Relaxed structures from a DFT study of Sn on Si's site at the double Shockley stacking fault (6,2) on (0001) in SiC (P63mc); 4H polytype

They can include metastable forms, forms that only their symmetry keeps from distorting, and reference structures, such as a clean host or a free molecule. Many lattices were held, and may come from another functional. Learned potentials proposed many of the starting structures, and made any amorphous part.

A periodic cell with the fault and a point defect at one site (144 C, 143 Si and 1 Sn atoms), relaxed in r2SCAN:
288
Lattice="9.2277 -5.3276 0 0 10.6552 0 -1.538 0.8879 30.1994" pbc="T T T"
Si 7.69 -2.665 0.008
Si 0 -0.001 0.008
Si 3.076 -0.001 0.008
Si 6.152 -0.001 0.008
Si 1.538 2.663 0.008
Si 4.614 2.663 0.008
Si 7.69 2.663 0.008
Si 0 5.327 0.008
Si 3.076 5.327 0.008
Si 6.152 5.326 0.008
Si 1.538 7.99 0.008
Si 4.614 7.99 0.008
C 4.615 -2.665 1.892
C 7.691 -2.665 1.893
C 0.001 -0.001 1.892
C 3.077 -0.001 1.892
C 6.153 -0.001 1.893
C 1.539 2.663 1.893
C 4.614 2.663 1.892
C 7.69 2.663 1.892
C 0.001 5.327 1.892
C 3.076 5.327 1.893
C 6.152 5.327 1.892
C 1.539 7.99 1.892
Si 7.69 -4.441 2.523
Si 3.077 -1.777 2.523
Si 6.153 -1.777 2.523
Si 1.539 0.887 2.523
Si 4.614 0.887 2.523
Si 7.691 0.887 2.523
Si 0.001 3.551 2.523
Si 3.077 3.551 2.523
Si 6.152 3.551 2.523
Si 1.538 6.215 2.523
Si 4.615 6.214 2.523
Si 0.001 8.878 2.523
C 7.69 -4.441 4.414
C 3.077 -1.777 4.413
C 6.153 -1.777 4.414
C 1.539 0.887 4.414
C 4.615 0.887 4.413
C 7.69 0.888 4.413
C 0.001 3.551 4.414
C 3.077 3.551 4.414
C 6.152 3.551 4.413
C 1.539 6.215 4.413
C 4.614 6.215 4.413
C 0.001 8.879 4.413
Si 4.614 -2.665 5.036
Si 7.69 -2.665 5.037
Si 0.001 -0.001 5.037
Si 3.077 -0.001 5.037
Si 6.153 0 5.036
Si 1.539 2.663 5.037
Si 4.614 2.663 5.036
Si 7.69 2.663 5.036
Si 0.001 5.328 5.037
Si 3.076 5.327 5.036
Si 6.152 5.327 5.037
Si 1.539 7.991 5.036
C 4.614 -2.665 6.92
C 7.69 -2.664 6.921
C 0 0 6.921
C 3.077 -0.001 6.921
C 6.153 0 6.92
C 1.538 2.664 6.921
C 4.614 2.663 6.92
C 7.689 2.665 6.92
C 0 5.329 6.921
C 3.075 5.328 6.92
C 6.151 5.327 6.921
C 1.539 7.992 6.92
Si 4.617 -0.89 7.549
Si 4.611 4.438 7.549
Si 0 7.107 7.549
Si 6.152 -3.552 7.552
Si 1.538 -0.888 7.552
Si 7.69 -0.888 7.552
Si 0 1.776 7.553
Si 3.076 1.776 7.552
Si 6.152 1.776 7.552
Si 1.538 4.44 7.552
Si 7.69 4.44 7.552
Si 3.076 7.104 7.553
C 1.539 -0.886 9.443
C 4.621 -0.892 9.438
C 7.692 -0.887 9.443
C 0 1.776 9.445
C 3.075 1.774 9.443
C 6.152 1.776 9.445
C 1.536 4.44 9.443
C 4.607 4.436 9.437
C 7.688 4.441 9.443
C 0 7.112 9.437
C 3.076 7.104 9.446
C 6.153 7.102 9.443
Si 4.617 -2.666 10.069
Si 7.69 -2.664 10.069
Si 0 0.001 10.069
Si 3.086 -0.006 10.057
Si 6.155 -0.001 10.068
Si 1.538 2.664 10.069
Si 4.611 2.662 10.069
Si 7.689 2.667 10.069
Si 0 5.339 10.057
Si 3.073 5.327 10.069
Si 6.142 5.322 10.057
Si 1.539 7.995 10.069
C 3.098 -0.012 11.932
C 6.131 5.315 11.932
C 0.001 5.352 11.932
C 7.692 -2.665 11.959
C 0 0.003 11.959
C 6.159 -0.002 11.957
C 1.536 2.663 11.959
C 4.609 2.659 11.957
C 7.688 2.67 11.957
C 3.069 5.326 11.957
C 1.54 7.998 11.957
C 4.619 7.986 11.957
Si 3.085 -1.78 12.583
Si 6.155 -1.778 12.587
Si 1.57 0.87 12.555
Si 4.623 0.883 12.583
Si 7.691 0.898 12.583
Si 6.144 3.547 12.584
Si 0 3.588 12.555
Si 3.073 3.55 12.587
Si 1.538 6.225 12.584
Si 4.606 6.21 12.583
Si 7.659 6.197 12.555
Si 0 8.883 12.587
C 1.702 0.793 14.409
C 0.001 3.74 14.409
C 7.527 6.12 14.409
C 6.16 -1.781 14.478
C 4.645 0.878 14.475
C 7.685 0.918 14.475
C 3.069 3.547 14.478
C 6.129 3.531 14.475
C 1.545 6.246 14.475
C 4.585 6.205 14.475
C 0.001 8.888 14.478
C 3.101 8.859 14.475
Si 4.623 -0.893 15.105
Si 7.678 -0.845 15.1
Sn 0.001 1.776 15.108
Si 3.121 1.765 15.099
Si 6.153 1.775 15.105
Si 4.606 4.434 15.106
Si 7.659 4.406 15.1
Si 1.551 4.483 15.1
Si 0.001 7.113 15.106
Si 3.077 7.103 15.105
Si 6.109 7.092 15.1
Si 1.571 9.734 15.1
C 6.154 -3.552 16.996
C 1.538 -0.887 16.996
C 4.615 -0.889 16.996
C 7.691 -0.889 16.996
C 3.076 1.776 16.996
C 6.153 1.776 16.998
C 1.539 4.438 16.996
C 4.614 4.439 16.997
C 7.692 4.44 16.997
C 0.001 7.104 16.997
C 3.077 7.103 16.998
C 0.001 1.776 17.201
Si 4.614 -2.664 17.627
Si 3.077 0 17.626
Si 6.152 0 17.627
Si 4.616 2.664 17.627
Si 7.691 2.662 17.627
Si 0.001 5.327 17.626
Si 3.078 5.328 17.627
Si 6.153 5.327 17.626
Si 1.539 7.99 17.627
Si 7.675 -2.655 17.671
Si 1.555 2.673 17.671
Si 0.001 10.637 17.671
C 4.613 -2.662 19.516
C 7.675 -2.656 19.547
C 3.075 0 19.515
C 6.15 0 19.516
C 1.553 2.672 19.547
C 4.615 2.665 19.516
C 7.691 2.661 19.517
C 0.001 5.326 19.515
C 3.079 5.327 19.516
C 6.153 5.328 19.516
C 1.538 7.989 19.517
C 0 10.638 19.547
Si 3.074 -1.776 20.142
Si 4.613 0.889 20.142
Si 7.689 0.886 20.142
Si 6.154 3.551 20.142
Si 1.539 6.214 20.142
Si 4.615 6.217 20.142
Si 6.144 -1.771 20.157
Si 1.54 0.887 20.153
Si 0 3.553 20.153
Si 3.084 3.556 20.157
Si 7.688 6.214 20.154
Si 0.001 8.869 20.157
C 3.074 -1.776 22.03
C 6.145 -1.773 22.039
C 1.539 0.887 22.037
C 4.612 0.889 22.03
C 7.689 0.886 22.03
C -0.001 3.553 22.037
C 3.081 3.555 22.039
C 6.152 3.552 22.03
C 1.538 6.214 22.03
C 4.614 6.216 22.03
C 7.688 6.214 22.037
C 0 8.872 22.039
Si 6.15 -3.551 22.665
Si 4.61 -0.886 22.665
Si 7.687 -0.888 22.664
Si -0.001 1.776 22.665
Si 3.076 1.777 22.664
Si 6.151 1.775 22.661
Si 1.539 4.44 22.664
Si 4.617 4.441 22.665
Si 7.69 4.437 22.664
Si -0.001 7.099 22.665
Si 3.075 7.103 22.661
Si 1.537 9.765 22.664
C 6.151 -3.552 24.555
C 4.611 -0.887 24.555
C 7.688 -0.888 24.555
C -0.001 1.775 24.555
C 3.076 1.776 24.555
C 6.151 1.775 24.553
C 1.538 4.439 24.555
C 4.615 4.44 24.555
C 7.689 4.438 24.555
C -0.001 7.1 24.555
C 3.075 7.103 24.553
C 1.537 9.766 24.555
Si 6.15 -1.776 25.178
Si 1.538 0.887 25.178
Si 4.613 0.888 25.178
Si 7.689 0.887 25.178
Si -0.001 3.551 25.178
Si 3.076 3.552 25.178
Si 6.152 3.551 25.178
Si 1.538 6.214 25.178
Si 4.613 6.215 25.178
Si 7.689 6.214 25.178
Si 0 8.877 25.178
Si 3.075 8.878 25.178
C 6.151 -1.777 27.063
C 1.538 0.887 27.063
C 4.614 0.887 27.063
C 7.689 0.887 27.063
C 0 3.551 27.062
C 3.076 3.551 27.063
C 6.151 3.551 27.063
C 1.538 6.214 27.063
C 4.613 6.215 27.063
C 7.689 6.214 27.063
C -0.001 8.878 27.063
C 3.075 8.878 27.063
Si 7.689 -2.665 27.693
Si 3.076 -0.001 27.693
Si 6.151 -0.001 27.694
Si 1.538 2.663 27.693
Si 4.614 2.663 27.693
Si 7.689 2.663 27.693
Si 0 5.327 27.693
Si 3.075 5.327 27.693
Si 6.151 5.327 27.693
Si 1.538 7.99 27.693
Si 4.613 7.99 27.693
Si 0 10.654 27.693
C 7.69 -2.665 29.584
C 3.076 -0.001 29.584
C 6.152 -0.001 29.584
C 1.538 2.663 29.584
C 4.614 2.663 29.584
C 7.69 2.663 29.584
C 0 5.327 29.584
C 3.076 5.326 29.584
C 6.152 5.327 29.584
C 1.538 7.99 29.584
C 4.614 7.99 29.584
C 0 10.654 29.584

A periodic cell with the fault and a point defect at one site (144 C, 143 Si and 1 Sn atoms), relaxed in r2SCAN:
288
Lattice="9.2277 -5.3276 0 0 10.6552 0 -1.538 0.8879 30.1994" pbc="T T T"
Si 4.614 -2.664 0.011
Si 7.69 -2.664 0.011
Si 0.001 0 0.01
Si 3.077 0 0.01
Si 6.153 -0.001 0.01
Si 1.539 2.664 0.01
Si 4.615 2.663 0.01
Si 7.69 2.663 0.011
Si 0.001 5.327 0.011
Si 3.077 5.327 0.01
Si 6.152 5.327 0.011
Si 1.539 7.991 0.011
C 4.615 -2.665 1.895
C 7.691 -2.665 1.895
C 0.001 -0.001 1.895
C 3.077 -0.001 1.895
C 6.153 -0.001 1.895
C 1.539 2.663 1.895
C 4.615 2.663 1.895
C 7.691 2.663 1.895
C 0.001 5.327 1.895
C 3.077 5.327 1.895
C 6.153 5.327 1.895
C 1.539 7.991 1.895
Si 7.691 -4.441 2.525
Si 3.077 -1.777 2.526
Si 6.153 -1.777 2.526
Si 1.539 0.887 2.525
Si 4.615 0.887 2.525
Si 7.691 0.887 2.526
Si 0.001 3.551 2.525
Si 3.077 3.551 2.525
Si 6.153 3.551 2.526
Si 1.539 6.215 2.525
Si 4.615 6.215 2.526
Si 0.001 8.879 2.526
C 7.69 -4.441 4.416
C 3.077 -1.777 4.416
C 6.153 -1.777 4.416
C 1.539 0.887 4.416
C 4.615 0.887 4.416
C 7.691 0.887 4.416
C 0.001 3.551 4.416
C 3.077 3.551 4.416
C 6.153 3.551 4.416
C 1.539 6.215 4.416
C 4.615 6.215 4.416
C 0.001 8.879 4.416
Si 4.615 -2.665 5.039
Si 7.69 -2.665 5.039
Si 0.001 -0.001 5.039
Si 3.077 -0.001 5.039
Si 6.153 -0.001 5.039
Si 1.539 2.663 5.039
Si 4.615 2.663 5.039
Si 7.691 2.663 5.039
Si 0.001 5.327 5.039
Si 3.076 5.327 5.039
Si 6.153 5.327 5.039
Si 1.539 7.991 5.039
C 4.614 -2.664 6.924
C 7.69 -2.665 6.923
C 0 0 6.923
C 3.076 0 6.923
C 6.152 -0.001 6.924
C 1.538 2.663 6.923
C 4.614 2.663 6.923
C 7.69 2.663 6.924
C 0.001 5.327 6.923
C 3.076 5.327 6.923
C 6.152 5.327 6.924
C 1.538 7.991 6.924
Si 6.152 -3.552 7.555
Si 1.538 -0.888 7.553
Si 4.614 -0.889 7.555
Si 7.691 -0.889 7.553
Si 0 1.775 7.554
Si 3.076 1.775 7.554
Si 6.152 1.775 7.555
Si 1.538 4.439 7.554
Si 4.613 4.439 7.553
Si 7.69 4.439 7.555
Si 0 7.103 7.555
Si 3.076 7.103 7.555
C 6.151 -3.553 9.446
C 1.538 -0.887 9.443
C 4.614 -0.889 9.446
C 7.692 -0.889 9.443
C 0 1.775 9.445
C 3.076 1.775 9.445
C 6.152 1.775 9.446
C 1.538 4.439 9.445
C 4.612 4.438 9.443
C 7.689 4.439 9.446
C 0 7.103 9.446
C 3.076 7.103 9.446
Si 4.614 -2.664 10.071
Si 7.69 -2.664 10.069
Si 0 0 10.069
Si 3.076 0 10.069
Si 6.155 -0.003 10.067
Si 1.538 2.663 10.07
Si 4.613 2.663 10.069
Si 7.69 2.663 10.071
Si 0 5.327 10.069
Si 3.076 5.327 10.069
Si 6.149 5.325 10.067
Si 1.538 7.994 10.067
C 6.159 -0.005 11.949
C 6.145 5.323 11.95
C 1.538 7.999 11.95
C 4.614 -2.665 11.959
C 7.691 -2.666 11.955
C -0.001 0 11.955
C 3.077 0 11.955
C 1.538 2.663 11.957
C 4.614 2.661 11.955
C 7.69 2.663 11.959
C 0.002 5.327 11.955
C 3.075 5.327 11.955
Si 3.077 -1.773 12.583
Si 6.155 -1.779 12.583
Si 1.538 0.888 12.583
Si 4.624 0.881 12.571
Si 7.693 0.886 12.583
Si 6.15 3.549 12.583
Si 0.001 3.551 12.583
Si 3.076 3.551 12.583
Si 1.539 6.226 12.571
Si 4.611 6.213 12.583
Si 7.68 6.209 12.571
Si 0 8.882 12.583
C 4.636 0.874 14.446
C 1.539 6.239 14.446
C 7.67 6.202 14.446
C 3.079 -1.77 14.472
C 6.158 -1.782 14.472
C 1.539 0.889 14.474
C 7.697 0.885 14.472
C 0.003 3.55 14.474
C 3.075 3.549 14.474
C 6.148 3.546 14.472
C 4.608 6.213 14.472
C -0.001 8.885 14.472
Si 1.539 -0.886 15.101
Si 4.623 -0.893 15.098
Si 7.694 -0.891 15.101
Si -0.03 1.757 15.069
Si 3.108 1.757 15.069
Si 6.161 1.77 15.097
Si 4.612 4.437 15.102
Si 7.682 4.434 15.098
Si 1.539 4.475 15.069
Si 0.002 7.112 15.097
Si 3.076 7.112 15.098
Si 6.145 7.097 15.097
C -0.163 1.681 16.923
C 3.241 1.68 16.923
C 1.539 4.628 16.923
C 1.539 -0.88 16.992
C 4.639 -0.909 16.989
C 7.699 -0.893 16.992
C 6.183 1.765 16.989
C 4.607 4.434 16.992
C 7.667 4.418 16.989
C -0.005 7.133 16.989
C 3.083 7.133 16.989
C 6.123 7.092 16.989
Si 4.615 -2.665 17.619
Si 7.646 -2.676 17.614
Si 3.108 -0.034 17.614
Si 6.162 -0.006 17.62
Sn 1.539 2.663 17.623
Si 4.659 2.652 17.614
Si 7.691 2.663 17.619
Si 6.144 5.322 17.62
Si -0.012 5.371 17.614
Si 3.089 5.371 17.614
Si 1.539 8.001 17.62
Si -0.031 10.622 17.614
C 4.615 -2.664 19.512
C 7.692 -2.664 19.51
C 0.001 0 19.51
C 3.076 0 19.51
C 6.153 -0.001 19.511
C 4.613 2.663 19.51
C 7.69 2.663 19.512
C 0.001 5.326 19.51
C 3.076 5.326 19.51
C 6.152 5.327 19.511
C 1.538 7.991 19.511
C 1.539 2.663 19.715
Si 7.69 -4.44 20.139
Si 6.152 -1.776 20.14
Si 4.615 0.887 20.139
Si 7.689 0.888 20.14
Si 6.153 3.552 20.14
Si 1.538 6.215 20.139
Si 4.615 6.215 20.14
Si 0.001 8.878 20.14
Si 3.076 8.878 20.14
Si 1.538 0.869 20.184
Si -0.016 3.56 20.185
Si 3.093 3.56 20.184
C 7.69 -4.439 22.028
C 6.151 -1.774 22.029
C 4.613 0.888 22.028
C 7.688 0.888 22.029
C 6.153 3.553 22.029
C 1.538 6.215 22.028
C 4.616 6.216 22.029
C 0.001 8.877 22.029
C 3.075 8.877 22.029
C 1.538 0.871 22.06
C -0.015 3.56 22.06
C 3.091 3.56 22.06
Si 6.152 -3.55 22.66
Si 4.612 -0.889 22.66
Si 7.681 -0.883 22.675
Si -0.002 1.775 22.671
Si 3.078 1.774 22.671
Si 6.151 1.778 22.66
Si 1.538 4.442 22.671
Si 4.623 4.445 22.675
Si 7.692 4.439 22.66
Si -0.001 7.102 22.66
Si 3.077 7.102 22.66
Si 1.538 9.757 22.675
C 6.152 -3.55 24.554
C 4.612 -0.888 24.553
C 7.684 -0.885 24.563
C -0.001 1.776 24.56
C 3.077 1.775 24.56
C 6.151 1.777 24.554
C 1.538 4.441 24.56
C 4.619 4.443 24.563
C 7.691 4.44 24.553
C -0.001 7.102 24.553
C 3.077 7.102 24.553
C 1.538 9.761 24.563
Si 7.689 -4.44 25.18
Si 6.15 -1.775 25.181
Si 1.538 0.886 25.181
Si 4.615 0.888 25.18
Si 7.688 0.89 25.181
Si -0.002 3.553 25.181
Si 3.078 3.553 25.181
Si 6.154 3.552 25.181
Si 1.538 6.216 25.18
Si 4.616 6.217 25.181
Si -0.001 8.877 25.181
Si 3.077 8.877 25.181
C 7.689 -4.44 27.065
C 3.077 -1.777 27.066
C 6.151 -1.777 27.066
C 1.538 0.887 27.065
C 4.615 0.887 27.065
C 7.69 0.889 27.066
C 0 3.552 27.066
C 3.077 3.552 27.065
C 6.153 3.551 27.066
C 1.538 6.216 27.064
C 4.614 6.217 27.066
C -0.001 8.878 27.066
Si 4.614 -2.664 27.698
Si 7.69 -2.664 27.695
Si 0 0 27.695
Si 3.077 0 27.695
Si 6.152 0 27.696
Si 1.538 2.664 27.695
Si 4.615 2.663 27.695
Si 7.69 2.664 27.697
Si 0 5.328 27.695
Si 3.076 5.328 27.695
Si 6.152 5.327 27.696
Si 1.538 7.992 27.696
C 4.614 -2.664 29.588
C 7.69 -2.664 29.586
C 0 0 29.586
C 3.077 0 29.586
C 6.153 -0.001 29.587
C 1.539 2.663 29.586
C 4.615 2.663 29.586
C 7.69 2.663 29.588
C 0.001 5.328 29.586
C 3.077 5.327 29.586
C 6.152 5.327 29.587
C 1.539 7.991 29.587

A periodic cell with the fault and a point defect at one site (144 C, 143 Si and 1 Sn atoms), relaxed in r2SCAN:
288
Lattice="9.2277 -5.3276 0 0 10.6552 0 -1.538 0.8879 30.1994" pbc="T T T"
Si 4.614 -2.664 0.005
Si 7.69 -2.665 0.006
Si 0 -0.001 0.006
Si 3.076 -0.001 0.006
Si 6.151 -0.001 0.005
Si 1.538 2.663 0.006
Si 4.614 2.663 0.006
Si 7.69 2.663 0.005
Si 0 5.327 0.005
Si 3.076 5.327 0.005
Si 6.152 5.327 0.005
Si 1.538 7.991 0.005
C 4.614 -2.664 1.889
C 7.69 -2.665 1.89
C 0 -0.001 1.891
C 3.076 -0.001 1.891
C 6.152 -0.001 1.889
C 1.538 2.663 1.891
C 4.614 2.663 1.89
C 7.69 2.664 1.889
C 0 5.327 1.889
C 3.076 5.327 1.889
C 6.152 5.327 1.889
C 1.538 7.991 1.89
Si 7.69 -4.44 2.521
Si 3.076 -1.776 2.521
Si 6.152 -1.777 2.52
Si 1.538 0.887 2.522
Si 4.614 0.887 2.521
Si 7.69 0.887 2.518
Si 0 3.551 2.521
Si 3.076 3.551 2.521
Si 6.152 3.551 2.52
Si 1.538 6.215 2.52
Si 4.614 6.215 2.518
Si 0 8.879 2.521
C 7.69 -4.44 4.412
C 3.076 -1.776 4.412
C 6.152 -1.777 4.411
C 1.538 0.888 4.413
C 4.614 0.887 4.412
C 7.69 0.888 4.406
C 0 3.552 4.412
C 3.076 3.552 4.412
C 6.151 3.551 4.411
C 1.538 6.216 4.411
C 4.614 6.215 4.406
C 0 8.879 4.412
Si 7.69 -2.664 5.036
Si 0 0 5.036
Si 3.076 -0.001 5.036
Si 6.154 0 5.032
Si 1.538 2.664 5.036
Si 4.614 2.663 5.036
Si 7.689 2.662 5.032
Si -0.002 5.329 5.032
Si 3.077 5.329 5.032
Si 6.149 5.328 5.032
Si 1.538 7.991 5.036
Si 4.614 7.989 5.032
C 7.69 -2.664 6.921
C 3.078 -0.001 6.922
C 6.156 0 6.915
C 1.537 2.667 6.922
C 4.613 2.664 6.921
C 7.687 2.66 6.915
C -0.003 5.332 6.915
C 3.077 5.332 6.915
C 6.146 5.328 6.915
C 1.537 7.992 6.921
C 4.615 7.988 6.915
C -0.003 10.654 6.922
Si 4.623 -0.894 7.54
Si 7.679 4.434 7.54
Si 1.537 4.451 7.54
Si 1.537 -0.888 7.552
Si 7.692 -0.888 7.551
Si -0.001 1.776 7.553
Si 3.076 1.776 7.553
Si 6.15 1.773 7.551
Si 4.61 4.44 7.551
Si -0.002 7.106 7.551
Si 3.077 7.106 7.551
Si 6.153 7.101 7.551
C 1.538 -0.886 9.448
C 4.636 -0.901 9.42
C 7.697 -0.889 9.444
C 0.001 1.775 9.448
C 3.074 1.775 9.448
C 6.147 1.77 9.445
C 4.606 4.439 9.444
C 7.667 4.427 9.42
C 1.538 4.465 9.42
C -0.003 7.11 9.445
C 3.078 7.111 9.445
C 6.156 7.098 9.444
Si 3.107 -0.018 10.04
Si 1.538 2.7 10.04
Si -0.031 10.637 10.04
Si 4.623 -2.668 10.069
Si 7.692 -2.665 10.072
Si 6.16 -0.005 10.069
Si 4.611 2.662 10.072
Si 7.681 2.66 10.069
Si 0 5.338 10.069
Si 3.075 5.338 10.069
Si 6.143 5.322 10.069
Si 1.538 7.995 10.072
C 3.239 -0.094 11.894
C 1.538 2.852 11.894
C -0.163 10.561 11.894
C 7.697 -2.668 11.963
C 6.182 -0.01 11.96
C 7.666 2.643 11.96
C 4.607 2.66 11.962
C 6.122 5.317 11.96
C -0.006 5.358 11.96
C 3.082 5.358 11.96
C 1.538 8 11.962
C 4.638 7.971 11.96
Si 6.161 -1.781 12.591
Sn 1.538 0.888 12.596
Si 4.658 0.877 12.585
Si 7.69 0.888 12.591
Si 6.143 3.547 12.591
Si -0.013 3.595 12.585
Si 3.089 3.595 12.585
Si 1.538 6.225 12.591
Si 4.614 6.216 12.591
Si 7.646 6.204 12.585
Si -0.031 8.846 12.585
Si 3.108 8.846 12.585
C 7.691 -4.44 14.481
C 3.076 -1.775 14.481
C 6.153 -1.776 14.482
C 4.613 0.888 14.481
C 7.69 0.888 14.483
C 0.001 3.55 14.481
C 3.076 3.55 14.481
C 6.152 3.551 14.482
C 1.538 6.216 14.482
C 4.614 6.215 14.483
C 0.001 8.88 14.481
C 1.539 0.888 14.688
Si 6.151 -3.551 15.112
Si 4.614 -0.888 15.11
Si 7.689 -0.888 15.112
Si 6.153 1.776 15.112
Si 1.538 4.439 15.111
Si 4.615 4.44 15.112
Si 7.69 4.439 15.11
Si 0.001 7.102 15.112
Si 3.076 7.102 15.112
Si -0.016 1.785 15.157
Si 3.093 1.785 15.157
Si 1.539 9.748 15.157
C 6.151 -3.551 17.001
C 4.614 -0.888 17
C 7.688 -0.889 17.001
C -0.014 1.784 17.033
C 3.092 1.783 17.033
C 6.154 1.777 17.002
C 1.539 4.438 17
C 4.617 4.439 17.001
C 7.692 4.44 17
C 0.002 7.101 17.001
C 3.076 7.101 17.001
C 1.539 9.749 17.033
Si 7.682 -2.66 17.644
Si 3.079 -0.002 17.639
Si 6.152 0.001 17.628
Si 1.539 2.665 17.639
Si 4.624 2.668 17.644
Si 7.692 2.663 17.628
Si 0 5.325 17.628
Si 3.077 5.325 17.628
Si 6.154 5.328 17.628
Si 1.539 7.98 17.644
Si 4.613 7.991 17.628
Si -0.001 10.653 17.639
C 4.613 -2.664 19.516
C 7.685 -2.661 19.526
C 3.078 -0.002 19.524
C 6.151 0 19.516
C 1.539 2.664 19.524
C 4.62 2.666 19.526
C 7.691 2.663 19.516
C 0 5.325 19.516
C 3.077 5.326 19.516
C 6.153 5.328 19.516
C 1.538 7.984 19.526
C -0.001 10.654 19.523
Si 7.689 -4.439 20.146
Si 6.149 -1.775 20.146
Si 1.538 0.887 20.146
Si 4.616 0.888 20.146
Si 7.69 0.887 20.141
Si -0.001 3.552 20.146
Si 3.078 3.552 20.146
Si 6.156 3.553 20.146
Si 1.538 6.211 20.146
Si 4.614 6.215 20.141
Si 0.001 8.877 20.146
Si 3.076 8.877 20.146
C 7.688 -4.44 22.031
C 6.149 -1.775 22.031
C 1.537 0.887 22.031
C 4.614 0.888 22.031
C 7.689 0.888 22.028
C -0.001 3.552 22.031
C 3.076 3.552 22.031
C 6.153 3.553 22.031
C 1.537 6.213 22.031
C 4.613 6.215 22.028
C -0.001 8.878 22.031
C 3.075 8.878 22.031
Si 6.15 -3.552 22.66
Si 4.612 -0.888 22.662
Si 7.688 -0.888 22.66
Si -0.001 1.776 22.66
Si 3.076 1.776 22.661
Si 6.152 1.776 22.66
Si 1.537 4.438 22.662
Si 4.614 4.44 22.66
Si 7.69 4.44 22.662
Si -0.001 7.102 22.66
Si 3.075 7.102 22.66
Si 1.537 9.766 22.66
C 6.151 -3.552 24.551
C 4.612 -0.888 24.552
C 7.689 -0.888 24.551
C -0.001 1.775 24.551
C 3.075 1.775 24.552
C 6.151 1.776 24.551
C 1.537 4.439 24.552
C 4.613 4.44 24.551
C 7.689 4.44 24.552
C -0.001 7.103 24.551
C 3.075 7.103 24.551
C 1.537 9.767 24.551
Si 7.689 -4.44 25.175
Si 6.151 -1.776 25.175
Si 1.537 0.887 25.175
Si 4.613 0.888 25.175
Si 7.689 0.887 25.175
Si -0.001 3.551 25.175
Si 3.075 3.551 25.175
Si 6.151 3.551 25.175
Si 1.537 6.215 25.175
Si 4.613 6.215 25.175
Si -0.001 8.879 25.175
Si 3.075 8.879 25.175
C 7.689 -4.44 27.06
C 6.151 -1.776 27.06
C 1.537 0.887 27.06
C 4.613 0.888 27.06
C 7.689 0.887 27.06
C -0.001 3.551 27.06
C 3.075 3.551 27.06
C 6.151 3.551 27.06
C 1.537 6.215 27.06
C 4.613 6.215 27.06
C 0 8.879 27.06
C 3.075 8.879 27.06
Si 4.613 -2.664 27.69
Si 7.689 -2.664 27.691
Si -0.001 -0.001 27.69
Si 3.075 -0.001 27.69
Si 6.151 -0.001 27.69
Si 1.537 2.663 27.69
Si 4.613 2.663 27.691
Si 7.689 2.663 27.69
Si -0.001 5.327 27.69
Si 3.075 5.327 27.69
Si 6.151 5.327 27.69
Si 1.537 7.991 27.691
C 4.614 -2.664 29.581
C 7.69 -2.664 29.582
C 0 -0.001 29.581
C 3.075 0 29.581
C 6.152 -0.001 29.581
C 1.538 2.663 29.581
C 4.614 2.663 29.581
C 7.69 2.663 29.581
C 0 5.327 29.581
C 3.076 5.327 29.581
C 6.152 5.327 29.581
C 1.538 7.991 29.581
